Relaxed structures from a DFT study of these cases:
- the reaction O-H* + MoO2Cl2 → O-MoO2Cl* + HCl at a full inhibitor layer of trimethoxy(propyl)silane (bound by Si(nPr)(OMe)3 + H* → SiC5H13O2* + CH4O; 2.8 per nm²), less one molecule per cell, on amorphous SiO2 with 4.1 OH per nm²
- MoO2Cl2 adsorbed on a full inhibitor layer of trimethoxy(propyl)silane (bound by Si(nPr)(OMe)3 + H* → SiC5H13O2* + CH4O; 2.8 per nm²), less one molecule per cell, on amorphous SiO2 with 4.1 OH per nm²
- the reaction O-[C5H13O2Si]* + MoO2Cl2 → O-MoOCl2(O[C5H13O2Si])* at a full inhibitor layer of trimethoxy(propyl)silane (bound by Si(nPr)(OMe)3 + H* → SiC5H13O2* + CH4O; 2.8 per nm²), less one molecule per cell, on amorphous SiO2 with 4.1 OH per nm²
- the reaction O-[C5H13O2Si]* + MoO2Cl2 → O-MoOCl2(O[C5H13O2Si])* at a full inhibitor layer of trimethoxy(propyl)silane (bound by Si(nPr)(OMe)3 + H* → SiC5H13O2* + CH4O; 2.8 per nm²) on amorphous SiO2 with 4.1 OH per nm²
- MoO2Cl2 adsorbed on a full inhibitor layer of trimethoxy(propyl)silane (bound by Si(nPr)(OMe)3 + H* → SiC5H13O2* + CH4O; 2.8 per nm²) on amorphous SiO2 with 4.1 OH per nm²
- the reaction O-H* + MoO2Cl2 → O-MoO2Cl* + HCl at a full inhibitor layer of trimethoxy(propyl)silane (bound by Si(nPr)(OMe)3 + H* → SiC5H13O2* + CH4O; 2.8 per nm²) on amorphous SiO2 with 4.1 OH per nm²

They can include metastable forms and reference structures, such as a clean host or a free molecule. Learned potentials proposed many of the starting structures, and made any amorphous part.

A slab (C15Cl2H48MoO68Si32), relaxed in r2SCAN+rVV10 with the first 34 atoms held:
166
Lattice="12.0481 0 0 -0.1842 12.0409 0 0 0 27.5" pbc="T T F"
H 6.495 8.504 6
H 1.397 2.37 6.221
H 5.891 4.253 6.189
H 11.44 11.547 6.235
O 0.269 11.591 6.618
O 0.771 2.226 6.933
O 8.161 3.645 7.092
H 10.633 4.226 7.212
Si 6.606 3.958 7.436
Si 6.571 8.685 7.449
Si 0.771 0.764 7.654
O 7.192 10.182 7.743
H 2.94 4.14 7.884
Si 9.444 3.98 8.027
O 5.941 2.668 8.148
O 7.549 7.546 8.092
O 5.076 8.57 8.086
O 2.237 0.405 8.21
O 6.488 5.182 8.481
O 9.145 0.083 8.704
O 11.695 0.874 8.784
O 9.067 5.368 8.81
O 3.884 10.753 8.875
O 9.703 2.679 8.951
Si 7.654 6.183 8.968
Si 7.948 10.878 9
Si 3.326 0.06 9.347
Si 10.2 1.178 9.301
Si 4.285 9.267 9.312
O 8.806 9.659 9.647
O 2.968 8.441 9.835
O 6.863 11.426 10.101
O 5.329 9.28 10.562
O 2.308 11.819 10.685
Si 2.999 4.296 9.331
O 2.966 5.885 9.523
O 4.469 1.165 9.661
Si 5.359 2.518 9.667
O 4.369 3.746 9.986
O 1.778 3.567 10.113
O 7.283 6.461 10.512
Si 2.821 7.043 10.608
O 6.515 2.626 10.812
O 10.348 1.098 10.9
Si 9.186 9.451 11.215
O 1.379 6.86 11.337
O 11.704 3.297 11.542
O 10.679 9.959 11.473
Si 1.268 3.332 11.633
O 4.099 7.063 11.625
O 8.993 7.938 11.731
Si 7.123 11.48 11.717
O 9.037 3.167 11.751
Si 10.447 2.358 11.925
Si 4.968 8.418 11.927
O 7.972 0.858 12.021
Si 7.61 2.427 11.996
Si 7.648 7.059 11.961
Si 1.955 0.321 12.096
O 8.176 10.338 12.101
O 1.934 1.95 12.204
O 0.269 11.847 12.245
O 6.396 7.951 12.528
O 1.689 4.606 12.574
Si 11.45 10.592 12.737
Si 1.174 6.138 12.785
O 5.917 11.327 12.796
O 4.013 9.311 12.882
O 7.934 5.886 13.018
O 0.373 9.386 13.215
O 2.658 11.642 13.241
O 10.767 1.794 13.395
O 7.127 2.739 13.511
O 11.746 6.08 13.465
O 1.946 7.186 13.781
Si 3.324 10.338 13.929
O 10.442 11.2 13.859
H 3.402 3.686 13.994
Si 1.157 8.52 14.334
O 9.457 4.264 14.418
Si 5.917 11.342 14.442
Si 10.364 0.657 14.469
Si 8.61 5.647 14.467
H 3.555 5.31 14.613
H 5.082 7.156 14.658
O 8.808 0.927 14.8
O 9.637 6.896 14.756
Si 7.482 1.873 14.868
H 5.615 4.03 14.935
C 3.497 4.261 14.917
Si 11.217 6.623 14.923
O 2.3 9.512 14.893
O 4.443 10.895 14.924
O 6.289 0.786 15.02
O 6.931 10.266 15.087
H 1.346 4.37 15.242
H 9.643 3.844 15.269
O 0.01 7.958 15.332
H 2.694 0.979 15.446
H 9.449 9.324 15.457
C 4.78 3.852 15.606
O 7.534 5.537 15.667
C 5.036 7.48 15.699
O 11.265 0.847 15.787
C 2.248 4.043 15.768
H 4.328 8.304 15.792
H 4.765 2.791 15.865
H 2.085 2.979 15.962
H 7.168 6.391 16.001
H 7.372 3.754 16.119
O 11.452 5.557 16.13
O 6.347 7.853 16.139
O 7.569 2.804 16.168
H 4.684 6.654 16.314
C 2.664 0.614 16.477
H 4.966 4.412 16.527
Si 6.79 9.406 16.487
C 9.455 9.642 16.499
H 9.597 10.722 16.537
H 2.499 11.566 16.459
O 0.141 10.783 16.814
H 3.554 0.973 16.996
H 10.276 9.156 17.017
Si 0.06 0.338 17.088
O 1.511 1.096 17.16
O 10.193 3.473 17.246
O 8.247 9.298 17.167
H 8.861 0.525 17.34
O 2.374 6.447 17.327
H 4.563 10.02 17.323
Si 2.244 4.829 17.434
H 0.78 8.946 17.425
C 5.59 10.164 17.678
H 5.743 11.251 17.674
Mo 11.02 4.806 17.823
C 0.681 9.951 17.831
H 3.105 8.242 17.974
O 0.747 4.431 18.075
Cl 9.668 6.649 18.093
H 1.667 10.304 18.155
C 8.797 0.588 18.428
C 2.816 7.28 18.397
H 4.474 2.642 18.527
O 3.348 4.368 18.524
H 7.879 0.083 18.74
C 11.333 0.657 18.739
H 8.704 1.648 18.676
H 0.021 9.911 18.704
H 2.735 2.394 18.849
H 11.239 1.738 18.886
H 3.671 6.837 18.911
H 9.871 10.942 18.874
C 3.589 3.054 19.02
H 2.01 7.439 19.12
H 5.566 8.542 19.11
C 5.731 9.625 19.107
C 9.826 12.01 19.107
H 0.067 0.35 19.447
H 6.758 9.772 19.454
H 3.72 10.116 19.761
H 3.783 3.126 20.09
Cl 10.661 4.432 20.083
C 4.755 10.292 20.069
H 4.911 11.374 20.089
H 9.877 0.033 20.192
H 4.87 9.917 21.088

A slab (C15Cl2H48MoO68Si32), relaxed in r2SCAN+rVV10 with the first 34 atoms held:
166
Lattice="12.0481 0 0 -0.1842 12.0409 0 0 0 27.5" pbc="T T F"
H 6.495 8.504 6
H 1.397 2.37 6.221
H 5.891 4.253 6.189
H 11.44 11.547 6.235
O 0.269 11.591 6.618
O 0.771 2.226 6.933
O 8.161 3.645 7.092
H 10.633 4.226 7.212
Si 6.606 3.958 7.436
Si 6.571 8.685 7.449
Si 0.771 0.764 7.654
O 7.192 10.182 7.743
H 2.94 4.14 7.884
Si 9.444 3.98 8.027
O 5.941 2.668 8.148
O 7.549 7.546 8.092
O 5.076 8.57 8.086
O 2.237 0.405 8.21
O 6.488 5.182 8.481
O 9.145 0.083 8.704
O 11.695 0.874 8.784
O 9.067 5.368 8.81
O 3.884 10.753 8.875
O 9.703 2.679 8.951
Si 7.654 6.183 8.968
Si 7.948 10.878 9
Si 3.326 0.06 9.347
Si 10.2 1.178 9.301
Si 4.285 9.267 9.312
O 8.806 9.659 9.647
O 2.968 8.441 9.835
O 6.863 11.426 10.101
O 5.329 9.28 10.562
O 2.308 11.819 10.685
Si 2.999 4.296 9.331
O 2.967 5.886 9.522
O 4.469 1.165 9.661
Si 5.359 2.518 9.667
O 4.37 3.746 9.987
O 1.778 3.567 10.113
O 7.285 6.46 10.513
Si 2.821 7.043 10.608
O 6.516 2.626 10.811
O 10.35 1.098 10.9
Si 9.186 9.452 11.215
O 1.378 6.859 11.336
O 11.705 3.297 11.542
O 10.678 9.963 11.473
Si 1.269 3.332 11.634
O 4.1 7.063 11.623
O 8.994 7.938 11.73
Si 7.123 11.481 11.717
O 9.038 3.169 11.756
Si 10.448 2.359 11.926
Si 4.97 8.417 11.927
O 7.975 0.858 12.02
Si 7.611 2.427 11.995
Si 7.65 7.059 11.961
Si 1.957 0.321 12.097
O 8.173 10.337 12.101
O 1.936 1.95 12.205
O 0.272 11.846 12.25
O 6.397 7.949 12.526
O 1.689 4.606 12.573
Si 11.449 10.593 12.739
Si 1.173 6.138 12.784
O 5.917 11.332 12.796
O 4.015 9.311 12.881
O 7.939 5.887 13.019
O 0.368 9.385 13.218
O 2.664 11.641 13.238
O 10.768 1.794 13.396
O 7.126 2.741 13.509
O 11.748 6.079 13.469
O 1.946 7.188 13.778
Si 3.327 10.338 13.93
O 10.441 11.203 13.86
H 3.409 3.705 13.982
Si 1.157 8.52 14.334
O 9.456 4.263 14.422
Si 5.918 11.346 14.442
Si 10.363 0.659 14.471
Si 8.613 5.649 14.469
H 3.558 5.324 14.614
H 5.048 7.152 14.665
O 8.806 0.932 14.799
O 9.641 6.895 14.757
Si 7.48 1.877 14.867
H 5.623 4.051 14.928
C 3.503 4.273 14.909
Si 11.22 6.621 14.929
O 2.297 9.516 14.891
O 4.446 10.893 14.927
O 6.286 0.79 15.02
O 6.938 10.275 15.084
H 1.351 4.369 15.238
H 9.641 3.845 15.274
O 0.014 7.957 15.336
H 2.695 0.971 15.425
H 9.47 9.33 15.45
C 4.786 3.861 15.594
O 7.535 5.542 15.668
C 5.022 7.483 15.704
O 11.26 0.849 15.791
H 4.775 2.796 15.838
C 2.256 4.042 15.759
H 4.318 8.31 15.802
H 2.098 2.975 15.942
H 7.162 6.397 15.991
H 7.368 3.756 16.121
O 11.456 5.554 16.135
O 6.341 7.856 16.117
O 7.565 2.806 16.168
H 4.678 6.662 16.33
H 2.499 11.565 16.448
C 2.668 0.613 16.458
H 4.969 4.408 16.523
Si 6.796 9.402 16.476
C 9.462 9.643 16.493
H 9.588 10.725 16.536
O 0.144 10.789 16.819
H 3.56 0.972 16.972
H 10.287 9.167 17.015
Si 0.067 0.345 17.086
O 1.518 1.103 17.143
O 8.255 9.276 17.148
O 10.167 3.487 17.267
O 2.364 6.431 17.343
H 4.578 10.001 17.343
H 8.875 0.547 17.356
Si 2.242 4.811 17.432
H 0.74 8.941 17.443
C 5.608 10.147 17.687
H 5.754 11.235 17.697
Mo 11.021 4.809 17.831
C 0.691 9.957 17.832
H 3.107 8.215 18.004
O 0.743 4.398 18.059
Cl 9.673 6.657 18.103
H 1.701 10.28 18.112
C 8.814 0.609 18.444
C 2.792 7.259 18.422
H 4.478 2.623 18.494
O 3.347 4.346 18.52
C 11.351 0.673 18.741
H 8.724 1.669 18.691
H 0.064 9.958 18.73
H 7.896 0.108 18.758
H 2.747 2.371 18.85
H 11.259 1.754 18.882
H 9.887 10.96 18.887
C 3.603 3.032 19.005
H 3.627 6.805 18.958
H 1.97 7.432 19.123
H 5.666 8.493 19.082
C 5.774 9.583 19.104
C 9.844 12.03 19.118
H 0.088 0.368 19.446
H 6.794 9.772 19.453
H 3.745 9.974 19.765
H 3.818 3.101 20.072
Cl 10.696 4.459 20.099
C 4.771 10.18 20.082
H 4.883 11.265 20.138
H 9.901 0.056 20.203
H 4.898 9.776 21.088
